Relaxed structures: R-3 CrCl3(0001) on Fd-3m C(111)

3 cells of CrCl3(0001) on 16 of C(111), with [1-100] along [10-1]; the film is strained by −2.4% and −2.4% in the plane and +2.6% along its normal. The learned potential PET-MAD placed the film on the substrate, for up to three pairs of terminations. DFT then relaxed up to 6 Å on each side of the interface, with the rest of the substrate held and the rest of the film rigid, and the same atoms of each slab alone.

The slab of Fd-3m C(111) alone (224 C and 16 H atoms), relaxed in r2SCAN+rVV10:
240
Lattice="10.0658 0 0 -5.0329 8.7173 0 0 0 28" pbc="T T F"
H 1.26 0.726 7.016
H 3.776 0.726 7.016
H 6.293 0.726 7.016
H 8.809 0.726 7.016
H 0.002 2.905 7.016
H 2.518 2.905 7.016
H 5.035 2.905 7.016
H 7.551 2.905 7.016
H -1.257 5.085 7.016
H 1.26 5.085 7.016
H 3.776 5.085 7.016
H 6.293 5.085 7.016
H -2.515 7.264 7.016
H 0.002 7.264 7.016
H 2.518 7.264 7.016
H 5.035 7.264 7.016
C 1.259 0.726 8.116
C 3.775 0.726 8.116
C 6.292 0.726 8.116
C 8.808 0.726 8.116
C 0 2.905 8.116
C 2.517 2.905 8.116
C 5.033 2.905 8.116
C 7.55 2.905 8.116
C -1.258 5.085 8.116
C 1.259 5.085 8.116
C 3.775 5.085 8.116
C 6.292 5.085 8.116
C -2.516 7.264 8.116
C 0 7.264 8.116
C 2.517 7.264 8.116
C 5.033 7.264 8.116
C 0.001 1.452 8.6
C 2.517 1.452 8.6
C 5.034 1.452 8.6
C 7.55 1.452 8.6
C -1.258 3.631 8.6
C 1.259 3.631 8.6
C 3.775 3.631 8.6
C 6.292 3.631 8.6
C -2.516 5.811 8.6
C 0.001 5.811 8.6
C 2.517 5.811 8.6
C 5.034 5.811 8.6
C -3.774 7.99 8.6
C -1.258 7.99 8.6
C 1.259 7.99 8.6
C 3.775 7.99 8.6
C 0 1.452 10.142
C 2.517 1.452 10.142
C 5.033 1.452 10.142
C 7.55 1.452 10.142
C -1.258 3.632 10.142
C 1.258 3.632 10.142
C 3.775 3.632 10.142
C 6.291 3.632 10.142
C -2.516 5.811 10.142
C 0 5.811 10.142
C 2.517 5.811 10.142
C 5.033 5.811 10.142
C -3.775 7.99 10.142
C -1.258 7.99 10.142
C 1.258 7.99 10.142
C 3.775 7.99 10.142
C 0 0 10.655
C 2.517 0 10.655
C 5.033 0 10.655
C 7.55 0 10.655
C -1.258 2.179 10.655
C 1.259 2.179 10.655
C 3.775 2.179 10.655
C 6.292 2.179 10.655
C -2.516 4.358 10.655
C 0 4.358 10.655
C 2.517 4.358 10.655
C 5.033 4.358 10.655
C -3.774 6.537 10.655
C -1.258 6.537 10.655
C 1.259 6.537 10.655
C 3.775 6.537 10.655
C 0 0 12.192
C 2.517 0 12.192
C 5.033 0 12.192
C 7.549 0 12.192
C -1.258 2.179 12.192
C 1.258 2.179 12.192
C 3.775 2.179 12.192
C 6.291 2.179 12.192
C -2.517 4.359 12.192
C 0 4.359 12.192
C 2.517 4.359 12.192
C 5.033 4.359 12.192
C -3.775 6.538 12.192
C -1.258 6.538 12.192
C 1.258 6.538 12.192
C 3.775 6.538 12.192
C 1.258 0.726 12.706
C 3.775 0.726 12.706
C 6.291 0.726 12.706
C 8.808 0.726 12.706
C 0 2.906 12.706
C 2.517 2.906 12.706
C 5.033 2.906 12.706
C 7.549 2.906 12.706
C -1.258 5.085 12.706
C 1.258 5.085 12.706
C 3.775 5.085 12.706
C 6.291 5.085 12.706
C -2.517 7.264 12.706
C 0 7.264 12.706
C 2.517 7.264 12.706
C 5.033 7.264 12.706
C 1.258 0.726 14.247
C 3.775 0.726 14.247
C 6.291 0.726 14.247
C 8.808 0.726 14.247
C 0 2.906 14.247
C 2.517 2.906 14.247
C 5.033 2.906 14.247
C 7.549 2.906 14.247
C -1.258 5.085 14.247
C 1.258 5.085 14.247
C 3.775 5.085 14.247
C 6.291 5.085 14.247
C -2.517 7.264 14.247
C 0 7.264 14.247
C 2.517 7.264 14.247
C 5.033 7.264 14.247
C 0 1.453 14.761
C 2.517 1.453 14.761
C 5.033 1.453 14.761
C 7.549 1.453 14.761
C -1.258 3.632 14.761
C 1.258 3.632 14.761
C 3.775 3.632 14.761
C 6.291 3.632 14.761
C -2.517 5.811 14.761
C 0 5.811 14.761
C 2.516 5.811 14.761
C 5.033 5.811 14.761
C -3.775 7.991 14.761
C -1.258 7.991 14.761
C 1.258 7.991 14.761
C 3.775 7.991 14.761
C 0 1.453 16.302
C 2.517 1.453 16.302
C 5.033 1.453 16.302
C 7.549 1.453 16.302
C -1.258 3.632 16.302
C 1.258 3.632 16.302
C 3.775 3.632 16.302
C 6.291 3.632 16.302
C -2.517 5.811 16.302
C 0 5.811 16.302
C 2.516 5.811 16.302
C 5.033 5.811 16.302
C -3.775 7.991 16.302
C -1.258 7.991 16.302
C 1.258 7.991 16.302
C 3.775 7.991 16.302
C 0 0 16.815
C 2.517 0 16.815
C 5.033 0 16.815
C 7.549 0 16.815
C -1.258 2.179 16.815
C 1.258 2.179 16.815
C 3.775 2.179 16.815
C 6.291 2.179 16.815
C -2.517 4.359 16.815
C 0 4.359 16.815
C 2.517 4.359 16.815
C 5.033 4.359 16.815
C -3.775 6.538 16.815
C -1.258 6.538 16.815
C 1.258 6.538 16.815
C 3.775 6.538 16.815
C 2.516 0.001 18.373
C 1.26 2.176 18.372
C 3.775 2.18 18.372
C 6.289 2.177 18.373
C 8.806 2.18 18.372
C 0.001 4.357 18.372
C 2.518 4.356 18.372
C 5.031 4.357 18.372
C 7.547 4.36 18.372
C -3.773 6.536 18.373
C -1.259 6.536 18.37
C 1.256 6.535 18.372
C 3.775 6.535 18.373
C -0.003 8.716 18.373
C 2.518 8.716 18.371
C 5.033 8.713 18.371
C 1.256 0.724 18.856
C 3.774 0.728 18.855
C 6.291 0.723 18.852
C 8.81 0.726 18.852
C 0.001 2.903 18.853
C 2.517 2.904 18.856
C 5.032 2.905 18.857
C 7.546 2.906 18.852
C -1.258 5.084 18.853
C 1.26 5.083 18.855
C 3.775 5.082 18.858
C 6.288 5.083 18.856
C -2.514 7.265 18.854
C -0.002 7.262 18.854
C 2.515 7.262 18.852
C 5.034 7.261 18.855
C 1.254 0.725 20.544
C 3.769 0.723 20.544
C 6.285 0.724 20.542
C 8.804 0.724 20.543
C -0.007 2.904 20.542
C 2.512 2.904 20.546
C 5.03 2.904 20.545
C 7.543 2.902 20.541
C -1.261 5.083 20.544
C 1.253 5.081 20.544
C 3.769 5.081 20.546
C 6.286 5.085 20.544
C -2.523 7.262 20.544
C -0.005 7.263 20.543
C 2.514 7.261 20.542
C 5.03 7.261 20.544
C 7.544 1.449 20.809
C -0.004 1.452 20.812
C 2.512 1.451 20.812
C 5.027 1.451 20.81
C -1.266 3.63 20.81
C 1.252 3.628 20.811
C 3.771 3.628 20.813
C 6.287 3.632 20.811
C -2.52 5.809 20.812
C -0.004 5.811 20.812
C 2.511 5.808 20.81
C 5.026 5.809 20.812
C -3.78 7.99 20.812
C -1.264 7.988 20.812
C 1.255 7.988 20.809
C 3.772 7.987 20.811

The strained slab of R-3 CrCl3(0001) alone (72 Cl and 24 Cr atoms), relaxed in r2SCAN+rVV10:
96
Lattice="10.0658 0 0 -5.0329 8.7173 0 0 0 33.6" pbc="T T F"
Cl 7.68 1.659 6.617
Cl 0.886 1.799 6.618
Cl 4.403 1.802 6.618
Cl 2.647 4.565 6.617
Cl -0.629 4.707 6.619
Cl 5.919 4.704 6.619
Cl -2.387 7.471 6.617
Cl 0.887 7.61 6.619
Cl 4.403 7.613 6.619
Cr 6.001 0.786 7.977
Cr 9.355 0.785 7.98
Cr 0.969 3.691 7.978
Cr 4.322 3.691 7.981
Cr -0.711 6.597 7.98
Cr 6.001 6.596 7.978
Cl -0.629 2.678 9.339
Cl 5.922 2.675 9.339
Cl 2.643 2.816 9.342
Cl 0.889 5.58 9.339
Cl 4.403 5.584 9.339
Cl -2.39 5.721 9.341
Cl -4.144 8.486 9.339
Cl -0.629 8.49 9.339
Cl 2.643 8.628 9.341
Cl 0.971 1.644 12.493
Cl 4.226 1.806 12.493
Cl 7.772 1.811 12.493
Cl 6.004 4.55 12.493
Cl -0.806 4.712 12.493
Cl 2.739 4.717 12.493
Cl 0.971 7.456 12.493
Cl -2.294 7.623 12.493
Cl 4.226 7.618 12.493
Cr 2.645 0.785 13.861
Cr 9.356 0.785 13.856
Cr 4.323 3.691 13.856
Cr 7.678 3.691 13.861
Cr -0.71 6.597 13.856
Cr 2.645 6.597 13.861
Cl -0.804 2.665 15.224
Cl 2.742 2.67 15.224
Cl 5.998 2.832 15.224
Cl -2.291 5.576 15.224
Cl 4.229 5.571 15.224
Cl 0.965 5.738 15.224
Cl -0.804 8.477 15.224
Cl 2.742 8.482 15.224
Cl -4.068 8.644 15.224
Cl 4.326 1.644 18.376
Cl 1.061 1.811 18.376
Cl 7.582 1.806 18.376
Cl -0.707 4.55 18.376
Cl 2.549 4.712 18.376
Cl 6.094 4.717 18.376
Cl 4.326 7.456 18.376
Cl -2.484 7.618 18.376
Cl 1.061 7.623 18.376
Cr 2.645 0.785 19.739
Cr 6.001 0.785 19.744
Cr 0.968 3.691 19.744
Cr 7.678 3.691 19.739
Cr 2.645 6.597 19.739
Cr 6 6.597 19.744
Cl 2.552 2.665 21.107
Cl 6.097 2.67 21.107
Cl -0.713 2.832 21.107
Cl -2.481 5.571 21.107
Cl 1.064 5.576 21.107
Cl 4.32 5.738 21.107
Cl -3.969 8.482 21.107
Cl 2.552 8.477 21.107
Cl -0.713 8.644 21.107
Cl 7.681 1.644 24.258
Cl 0.871 1.806 24.258
Cl 4.416 1.811 24.258
Cl 2.648 4.55 24.258
Cl -0.617 4.717 24.258
Cl 5.904 4.712 24.258
Cl -2.385 7.456 24.258
Cl 0.871 7.618 24.258
Cl 4.416 7.623 24.258
Cr 6.001 0.785 25.622
Cr 9.356 0.785 25.627
Cr 0.968 3.691 25.622
Cr 4.323 3.691 25.627
Cr -0.71 6.597 25.627
Cr 6 6.597 25.622
Cl -0.614 2.67 26.99
Cl 5.907 2.665 26.99
Cl 2.642 2.832 26.99
Cl 0.874 5.571 26.99
Cl 4.419 5.576 26.99
Cl -2.391 5.738 26.99
Cl -4.159 8.477 26.99
Cl -0.614 8.482 26.99
Cl 2.642 8.644 26.99
